Relaxed surfaces of Pr2Au5Zn5 (Cmmm)

Miller indices refer to the conventional cell with roughly a = 5.3 Å, b = 9.5 Å, c = 8.9 Å. A slab's termination, or an adsorbate's site, needn't be the most stable one. Unless it was free, the lattice is the bulk crystal's, which may come from another functional.

A (243) slab (35 Au, 14 Pr and 35 Zn atoms), relaxed in r2SCAN+rVV10 with the first 34 atoms held:
84
Lattice="10.4441 0 0 1.5766 14.1997 0 0 0 25.9452" pbc="T T F"
Au 4.087 0.396 10.948
Zn 9.309 0.396 10.948
Zn 10.097 7.496 10.948
Au 6.783 1.19 11.07
Pr 1.528 2.689 11.344
Au 6.768 4.183 11.648
Zn 4.14 4.988 11.709
Zn 9.362 4.988 11.709
Zn 4.928 12.088 11.709
Au 1.511 5.793 11.77
Pr 6.751 7.287 12.074
Au 1.497 8.787 12.348
Zn 8.626 2.481 12.47
Au 4.192 9.581 12.47
Zn 9.414 9.581 12.47
Au 6.888 10.374 12.593
Pr 1.633 11.874 12.867
Zn 3.457 7.073 13.232
Au 6.873 13.368 13.171
Zn 4.245 14.173 13.232
Zn 9.467 14.173 13.232
Au 10.484 0.779 13.293
Pr 5.28 2.273 13.597
Au 10.47 3.772 13.871
Au 2.721 4.566 13.993
Zn 7.943 4.566 13.993
Zn 8.731 11.666 13.993
Au 5.417 5.36 14.115
Pr 10.606 6.859 14.389
Au 5.402 8.353 14.693
Zn 1.985 2.059 14.755
Zn 2.774 9.158 14.755
Zn 7.996 9.158 14.755
Au 10.59 9.963 14.816
Au 4.396 9.618 7.917
Zn 1.9 10.464 7.889
Zn 0.959 3.173 8.244
Au 7.01 10.886 8.16
Au 9.797 11.209 8.151
Pr 4.541 12.735 8.411
Au 8.097 0.057 8.548
Au 2.996 1.621 8.609
Zn 5.536 0.701 8.662
Zn 0.295 0.828 8.657
Zn 6.279 7.928 8.813
Pr 8.204 3.125 9.118
Au 2.892 4.562 9.318
Zn 11.63 12.6 9.31
Zn 10.709 5.263 9.432
Au 5.516 5.576 9.487
Au 8.278 6.23 9.512
Pr 3.071 7.676 9.836
Au 8.326 9.143 10.034
Zn 4.837 2.924 10.167
Zn 5.646 10 10.251
Zn 10.825 10.084 10.258
Au 2.953 10.836 10.302
Pr 8.234 12.324 10.548
Au 2.967 13.805 10.861
Pr 5.418 11.458 15.16
Au 10.582 12.925 15.349
Zn 7.278 6.66 15.458
Au 2.834 13.687 15.493
Zn 8.044 13.732 15.486
Au 3.951 0.393 15.581
Pr 9.13 1.837 15.931
Zn 6.561 4.04 16.229
Au 3.971 3.403 16.363
Zn 1.299 4.03 16.364
Au 9.045 4.925 16.406
Zn 2.056 11.191 16.38
Pr 3.758 6.458 16.529
Zn 5.896 1.694 16.923
Au 8.992 7.941 16.954
Au 1.387 8.585 16.975
Zn 6.605 9.044 17.032
Au 4.08 9.596 17.152
Pr 9.218 11.019 17.341
Zn 11.008 6.232 17.429
Zn 6.585 13.163 17.676
Zn 11.787 13.461 17.724
Au 4.059 12.444 17.792
Au 9.157 14.064 17.824
Pr 2.358 1.341 17.888

A (152) slab (35 Au, 14 Pr and 35 Zn atoms), relaxed in r2SCAN+rVV10 with the first 28 atoms held:
84
Lattice="10.4441 0 0 -4.8753 13.0308 0 0 0 26.6075" pbc="T T F"
Zn 1.923 4.863 11.349
Zn -0.514 11.378 11.349
Au 3.767 2.974 11.6
Au 1.431 9.446 11.556
Zn 1.24 2.418 12.179
Au 6.463 2.418 12.179
Pr 5.269 5.665 12.168
Zn -1.197 8.933 12.179
Zn 4.025 8.933 12.179
Pr 2.78 12.202 12.19
Au 9.158 1.861 12.758
Au 6.619 8.42 12.802
Zn -1.88 6.488 13.009
Zn -4.318 13.004 13.009
Au 0.065 4.556 13.215
Au -2.474 11.115 13.259
Pr 3.904 0.775 13.827
Zn 2.659 4.043 13.838
Zn 7.881 4.043 13.838
Pr 1.414 7.312 13.85
Au 0.221 10.559 13.838
Zn 5.443 10.559 13.838
Au 2.917 10.002 14.417
Au 5.253 3.53 14.462
Zn 7.198 1.598 14.668
Zn 4.761 8.114 14.668
Au 6.604 6.225 14.919
Au 4.268 12.697 14.874
Au 7.742 3.626 8.018
Au 5.345 10.118 7.987
Zn 9.648 1.827 8.244
Au -1.361 6.178 8.242
Zn 7.159 8.226 8.185
Au -4.024 12.779 8.313
Pr 2.335 2.424 8.942
Zn 1.101 5.502 8.911
Zn 6.348 5.642 8.933
Au -1.419 11.88 8.895
Pr -0.198 8.989 8.969
Zn 3.938 12.165 8.959
Au 3.76 5.141 9.366
Au 1.412 11.642 9.449
Zn 5.658 3.217 9.645
Zn 3.325 9.8 9.721
Au 7.533 1.263 9.77
Au 5.019 7.798 9.795
Zn 5.018 0.755 10.507
Pr -1.363 4.047 10.542
Au -2.681 7.249 10.55
Pr -3.779 10.547 10.517
Zn -0.22 0.77 10.572
Zn 2.645 7.249 10.651
Au 0.082 6.792 11.118
Au 2.43 0.306 11.162
Pr -2.292 8.876 15.441
Pr 0.074 2.422 15.481
Au -1.146 5.649 15.502
Zn -3.604 12.121 15.485
Zn 1.658 12.21 15.508
Zn 4.166 5.575 15.717
Zn 3.245 3.102 16.109
Au 1.563 5.171 16.061
Au -0.985 11.722 16.138
Zn 0.938 9.711 16.224
Au 2.976 7.807 16.542
Au 5.253 1.379 16.671
Zn 2.651 0.792 17.121
Pr 6.807 4.011 17.135
Zn 0.274 7.295 17.22
Pr 4.245 10.557 17.21
Au 7.894 0.664 17.346
Zn 5.52 7.089 17.316
Au 0.205 0.199 17.74
Au -2.303 6.756 17.888
Zn -2.971 11.286 17.938
Zn -0.462 4.849 18.001
Au 1.5 3.007 18.241
Au -1.032 9.473 18.161
Zn 9.407 2.399 18.433
Zn 6.835 8.914 18.393
Zn 4.091 2.824 18.551
Pr 0.679 12.123 18.615
Pr 2.86 5.745 18.708
Au 1.781 9.267 18.657

A (313) slab (35 Au, 14 Pr and 35 Zn atoms), relaxed in r2SCAN+rVV10 with the first 31 atoms held:
84
Lattice="10.3913 0 0 -1.3728 14.413 0 0 0 26.262" pbc="T T F"
Pr 3.015 1.277 11.335
Au 6.863 14.077 11.61
Au 4.9 6.139 11.697
Zn -0.982 13.346 11.697
Zn 4.214 13.346 11.697
Au 1.565 12.615 11.783
Pr 6.786 11.002 12.058
Au 1.565 9.384 12.303
Zn 10.096 1.456 12.451
Zn 4.214 8.663 12.451
Zn 9.409 8.663 12.451
Au 6.863 7.942 12.598
Pr 1.642 6.324 12.843
Au 6.863 4.711 13.118
Zn 4.214 3.98 13.205
Zn 9.409 3.98 13.205
Au 3.527 11.186 13.205
Au 1.565 3.249 13.291
Pr 6.786 1.636 13.566
Au 1.565 0.018 13.811
Zn 8.723 6.504 13.958
Zn 2.841 13.71 13.958
Zn 8.036 13.71 13.958
Au 5.49 12.989 14.106
Pr 0.269 11.371 14.351
Au 5.49 9.758 14.626
Au 3.527 1.821 14.712
Zn 2.841 9.027 14.712
Zn 8.036 9.027 14.712
Au 0.192 8.296 14.799
Pr 5.413 6.683 15.074
Zn 1.903 7.711 7.884
Au 4.441 8.506 7.877
Zn 7.07 7.806 8.123
Au 9.652 7.078 8.172
Pr 4.457 5.551 8.443
Au 9.615 3.992 8.548
Zn 1.786 2.998 8.716
Zn 7.009 3.383 8.75
Au 4.332 2.509 8.758
Au 6.094 10.562 9.02
Pr 9.59 0.948 9.16
Au 2.92 13.74 9.293
Zn 1.098 5.694 9.437
Zn 5.592 13.024 9.421
Zn 0.384 13.258 9.4
Au 8.331 12.252 9.502
Pr 3.08 10.672 9.822
Au 8.366 9.166 10.007
Au 6.308 1.088 10.129
Zn 0.391 8.227 10.227
Zn 5.637 8.272 10.249
Au 2.926 7.592 10.33
Pr 8.137 5.947 10.529
Au 2.922 4.353 10.818
Zn 0.405 3.51 10.909
Zn 5.585 3.609 10.959
Zn -0.327 10.872 11.043
Au 8.228 2.872 11.148
Au 0.187 5.098 15.27
Zn 2.823 4.338 15.449
Zn 7.363 11.542 15.441
Zn 7.996 4.444 15.472
Au 5.49 3.62 15.559
Pr 0.232 1.988 15.847
Au 5.506 0.327 16.236
Au 2.137 6.874 16.249
Zn 6.707 14.296 16.191
Zn 1.415 14.201 16.325
Au 9.114 13.316 16.373
Pr 3.942 11.725 16.505
Zn 7.366 2.218 16.915
Au 9.136 10.112 16.895
Zn 6.673 9.243 17.012
Zn 1.461 9.355 17.006
Au 4.088 8.683 17.14
Pr 9.173 7.019 17.25
Au 0.948 11.848 17.236
Zn 1.422 4.52 17.654
Au 4.016 5.374 17.672
Au 9.223 3.967 17.775
Zn 6.633 4.676 17.76
Pr 4.038 2.366 17.863
Zn 5.934 7.076 18.14

A (010) slab (15 Au, 6 Pr and 15 Zn atoms), relaxed in r2SCAN+rVV10 with the first 12 atoms held:
36
Lattice="5.3414 0 0 0 8.9134 0 0 0 28.1537" pbc="T T F"
Au 2.671 2.288 12.523
Au 2.671 6.625 12.523
Zn 1.335 0 13.259
Zn 4.006 0 13.259
Zn 1.335 4.457 13.259
Zn 4.006 4.457 13.259
Au 0 2.288 13.994
Au 0 6.625 13.994
Au 0 0 15.63
Pr 2.671 2.198 15.63
Zn 0 4.457 15.63
Pr 2.671 6.715 15.63
Au 0 2.214 7.996
Au 0 6.7 7.996
Zn 1.313 0 8.561
Zn 4.028 0 8.561
Zn 1.284 4.457 8.616
Zn 4.058 4.457 8.616
Au 2.671 2.276 9.066
Au 2.671 6.638 9.066
Au 2.671 0 10.863
Pr 0 2.22 10.907
Zn 2.671 4.457 10.881
Pr 0 6.693 10.907
Au 0 2.278 17.284
Au 0 6.635 17.284
Zn 1.343 4.457 17.903
Zn 3.999 4.457 17.903
Zn 1.337 0 17.997
Zn 4.004 0 17.997
Au 2.671 2.304 18.786
Au 2.671 6.609 18.786
Pr 0 2.038 20.298
Zn 2.671 4.457 20.275
Pr 0 6.876 20.298
Au 2.671 0 20.414

A (332) slab (40 Au, 16 Pr and 40 Zn atoms), relaxed in r2SCAN+rVV10 with the first 26 atoms held:
96
Lattice="5.4434 0 0 -0.2022 28.3141 0 0 0 27.2816" pbc="T T F"
Zn 2.924 1.149 12.176
Zn 0.101 15.306 12.176
Pr 0.202 3.282 12.918
Zn 1.512 10.332 12.908
Zn 4.234 10.332 12.908
Au 0.087 12.644 12.863
Pr 2.823 17.382 12.898
Au 0.115 22.064 12.914
Zn 1.411 24.489 12.908
Au 4.133 24.489 12.908
Au 2.708 26.913 12.902
Au 2.938 8.02 12.953
Zn 2.924 5.358 13.641
Zn 0.101 19.515 13.641
Au 2.91 2.696 14.328
Zn 1.614 0.384 14.373
Zn 4.335 0.384 14.373
Pr 0.202 7.434 14.363
Au 2.938 12.116 14.379
Au 1.512 14.541 14.373
Zn 4.234 14.541 14.373
Au 0.087 16.965 14.368
Pr 2.823 21.648 14.383
Au 0.115 26.386 14.418
Zn 2.924 9.566 15.106
Zn 0.101 23.724 15.106
Zn 0.569 2.569 7.924
Au 0.15 0.102 8.609
Pr 2.758 4.98 8.649
Au 0.101 9.514 8.599
Zn 1.546 11.725 8.632
Au 2.815 23.595 8.621
Zn 4.013 25.981 8.631
Zn 4.132 11.74 8.656
Au 2.797 14.005 8.669
Pr -0.056 19.007 8.714
Au 1.123 25.861 8.809
Zn 0.074 6.964 9.229
Zn 2.754 21.043 9.166
Au 0.021 4.316 9.771
Au 2.657 18.482 9.847
Au 0.126 13.701 9.859
Zn 1.452 16.056 9.946
Pr 0.022 23.074 9.95
Au 2.748 27.961 9.878
Pr 2.813 8.922 9.97
Au 4.079 16.091 10.022
Zn 4.311 1.904 10.069
Zn 1.496 1.865 10.187
Zn 0.163 11.112 10.751
Zn 2.735 25.265 10.782
Au 2.954 3.724 11.405
Zn 4.184 6.158 11.399
Pr 2.827 13.167 11.448
Zn 1.375 20.291 11.363
Zn 4.133 20.265 11.409
Pr -0.003 27.363 11.438
Au 1.448 6.093 11.497
Au 0.094 8.547 11.504
Au 0.126 17.949 11.502
Au 2.715 22.555 11.464
Au 0.298 2.178 15.779
Au 4.383 4.639 15.792
Pr 0.216 11.673 15.827
Au 2.921 16.46 15.819
Au 0.065 21.037 15.829
Zn 1.64 4.584 15.866
Au 2.896 7.031 15.869
Zn 1.502 18.745 15.866
Zn 4.245 18.722 15.915
Pr 2.824 25.858 15.858
Zn 2.924 13.758 16.496
Zn 0.061 27.932 16.53
Au 1.576 23.011 17.143
Zn 4.254 23.033 17.198
Pr 3.025 1.799 17.307
Zn 1.555 8.76 17.333
Zn 4.389 8.751 17.309
Pr 0.169 15.954 17.342
Au 2.958 11.008 17.41
Au 0.094 25.394 17.439
Au 0.327 6.474 17.529
Au 2.928 20.489 17.455
Zn 0.369 3.795 18.039
Zn 2.853 17.942 18.126
Pr 3.051 5.678 18.548
Au 0.288 10.658 18.548
Au 4.526 13.19 18.488
Zn 1.654 13.031 18.644
Zn 1.545 27.294 18.633
Au 0.299 1.223 18.682
Au 2.824 15.416 18.667
Pr 0.194 20.006 18.657
Au 2.906 24.989 18.734
Zn 4.111 27.318 18.664
Zn 2.888 22.387 19.316
